Relaxed structures: R-3c ScBO3(10-14) on R-3c InBO3(10-14)

1 cell of ScBO3(10-14) on 1 of InBO3(10-14), with [1-210] along [1-210]; the film is strained by +1.6% and +1.4% in the plane and −0.9% along its normal. The learned potential PET-MAD placed the film on the substrate, for up to three pairs of terminations. DFT then relaxed up to 6 Å on each side of the interface, with the rest of the substrate held and the rest of the film rigid, and the same atoms of each slab alone.

The interface (28 B, 14 In, 84 O and 14 Sc atoms), relaxed in r2SCAN+rVV10:
140
Lattice="4.8395 0 0 0 7.5975 0 0 0 51.2" pbc="T T F"
O 3.188 1.444 6.613
O 1.648 5.245 6.612
B 2.482 2.333 7.333
O 1.082 2.351 7.308
B 2.356 6.133 7.333
O 3.754 6.149 7.307
In 4.783 0.481 7.498
In 0.053 4.28 7.497
O 3.124 3.273 8.17
O 1.713 7.07 8.173
O 4.143 0.775 9.515
O 0.694 4.572 9.514
O 1.375 1.676 10.245
In 2.441 3.561 10.246
O 3.464 5.474 10.245
In 2.396 7.36 10.246
B 0.001 1.67 10.287
B 4.838 5.469 10.286
O 4.157 2.56 11.076
O 0.68 6.361 11.074
O 3.109 0.087 12.29
O 1.731 3.886 12.29
O 1.042 0.965 13.098
B 2.42 0.965 13.098
In 0 2.864 13.098
B 2.42 4.764 13.098
O 3.798 4.764 13.098
In 0 6.663 13.098
O 3.109 1.843 13.907
O 1.731 5.641 13.907
O 0.689 3.17 15.129
O 4.151 6.969 15.129
B 0 0.249 15.938
O 1.378 0.249 15.938
In 2.42 2.148 15.938
B 0 4.048 15.938
O 3.462 4.048 15.938
In 2.42 5.947 15.938
O 4.151 1.127 16.746
O 0.689 4.925 16.746
O 1.731 2.454 17.969
O 3.109 6.253 17.969
In 0 1.432 18.777
B 2.42 3.332 18.777
O 3.798 3.332 18.777
In 0 5.231 18.777
O 1.042 7.13 18.777
B 2.42 7.13 18.777
O 3.109 0.41 19.586
O 1.731 4.209 19.586
O 0.689 1.734 20.806
O 4.152 5.533 20.806
In 2.42 0.716 21.613
O 3.462 2.615 21.609
B 4.839 2.612 21.61
In 2.421 4.514 21.613
B 0.001 6.411 21.612
O 1.378 6.414 21.61
O 0.691 3.489 22.417
O 4.149 7.289 22.418
O 1.727 1.017 23.643
O 3.113 4.816 23.643
B 2.423 1.894 24.443
O 3.802 1.892 24.427
In 0.006 3.787 24.445
O 1.04 5.69 24.425
B 2.418 5.693 24.444
In 4.835 7.585 24.446
O 1.754 2.775 25.265
O 3.089 6.574 25.265
O 0.716 0.283 26.469
O 4.126 4.082 26.468
O 3.456 1.175 27.226
B 4.837 1.176 27.242
Sc 2.419 3.073 27.245
B 0.005 4.975 27.241
O 1.387 4.974 27.227
Sc 2.424 6.871 27.245
O 0.693 2.07 28.036
O 4.15 5.869 28.036
O 3.117 3.354 29.221
O 1.726 7.154 29.221
B 2.427 0.449 30.01
O 3.811 0.451 30.008
Sc 0.003 2.35 30.01
O 1.033 4.25 30.007
B 2.417 4.248 30.01
Sc 0.002 6.149 30.009
O 1.726 1.341 30.802
O 3.119 5.139 30.802
O 4.141 2.634 31.98
O 0.705 6.434 31.978
Sc 2.423 1.617 32.778
B 0.005 3.516 32.779
O 1.39 3.516 32.779
Sc 2.421 5.416 32.778
O 3.454 7.314 32.777
B 4.839 7.314 32.778
O 0.701 0.601 33.577
O 4.142 4.401 33.577
O 3.125 1.909 34.755
O 1.721 5.707 34.756
Sc 0.002 0.891 35.555
O 1.034 2.789 35.554
B 2.419 2.79 35.555
Sc 0.003 4.69 35.555
B 2.425 6.589 35.556
O 3.809 6.589 35.556
O 3.12 3.674 36.354
O 1.723 7.474 36.354
O 4.141 1.183 37.533
O 0.705 4.982 37.532
Sc 2.423 0.166 38.332
B 0.005 2.065 38.333
O 1.39 2.065 38.333
Sc 2.421 3.965 38.332
O 3.454 5.862 38.331
B 4.839 5.863 38.332
O 4.142 2.95 39.131
O 0.701 6.747 39.131
O 3.112 0.441 40.303
O 1.732 4.239 40.303
O 1.028 1.323 41.105
B 2.403 1.328 41.081
Sc 0.032 3.243 41.117
B 2.439 5.126 41.081
O 3.815 5.122 41.104
Sc 4.811 7.042 41.118
O 3.108 2.237 41.854
O 1.734 6.036 41.853
O 0.673 3.486 43.084
O 4.17 7.284 43.086
Sc 2.511 2.502 43.779
Sc 2.331 6.299 43.778
B 4.804 0.634 43.915
B 0.04 4.433 43.916
O 1.361 0.64 43.984
O 3.482 4.44 43.981
O 4.023 1.513 44.585
O 0.82 5.31 44.588

The strained slab of R-3c ScBO3(10-14) alone (14 B, 42 O and 14 Sc atoms), relaxed in r2SCAN+rVV10:
70
Lattice="4.8395 0 0 0 7.5975 0 0 0 32" pbc="T T F"
O 0.821 0.25 6.975
O 4.025 4.049 6.975
B 0.039 1.13 7.641
O 3.481 1.127 7.575
O 1.366 4.925 7.575
B 4.807 4.929 7.641
Sc 2.508 3.062 7.769
Sc 2.338 6.861 7.769
O 0.669 2.081 8.47
O 4.177 5.879 8.47
O 3.109 3.326 9.696
O 1.737 7.125 9.696
O 3.818 0.442 10.449
Sc 0.03 2.324 10.436
O 1.029 4.241 10.449
Sc 4.816 6.123 10.436
B 2.441 0.435 10.473
B 2.406 4.234 10.473
O 1.732 1.325 11.25
O 3.115 5.123 11.25
O 4.143 2.62 12.424
O 0.707 6.419 12.422
Sc 2.425 1.603 13.223
B 0.007 3.502 13.224
O 1.392 3.501 13.224
Sc 2.423 5.401 13.223
B 0.001 7.3 13.223
O 3.456 7.299 13.222
O 0.703 0.587 14.022
O 4.144 4.387 14.022
O 3.127 1.894 15.199
O 1.723 5.693 15.201
Sc 0.004 0.877 15.999
O 1.036 2.775 15.998
B 2.421 2.775 16
Sc 0.005 4.676 15.999
B 2.426 6.574 16
O 3.811 6.574 16.001
O 3.122 3.66 16.799
O 1.724 7.46 16.798
O 4.143 1.168 17.978
O 0.707 4.967 17.976
Sc 2.425 0.151 18.776
O 1.392 2.05 18.777
B 0.007 2.05 18.777
Sc 2.423 3.95 18.776
B 0.001 5.848 18.776
O 3.456 5.848 18.775
O 4.144 2.935 19.575
O 0.703 6.733 19.576
O 3.114 0.426 20.747
O 1.733 4.224 20.748
O 1.03 1.308 21.549
B 2.405 1.313 21.525
B 2.441 5.112 21.525
O 3.817 5.108 21.548
Sc 0.034 3.228 21.562
Sc 4.813 7.027 21.562
O 3.11 2.222 22.299
O 1.736 6.021 22.298
O 0.675 3.472 23.529
O 4.172 7.269 23.53
Sc 2.513 2.487 24.223
Sc 2.333 6.285 24.222
O 1.363 0.625 24.428
B 4.806 0.619 24.36
B 0.041 4.418 24.361
O 3.484 4.425 24.426
O 4.025 1.498 25.029
O 0.822 5.295 25.033
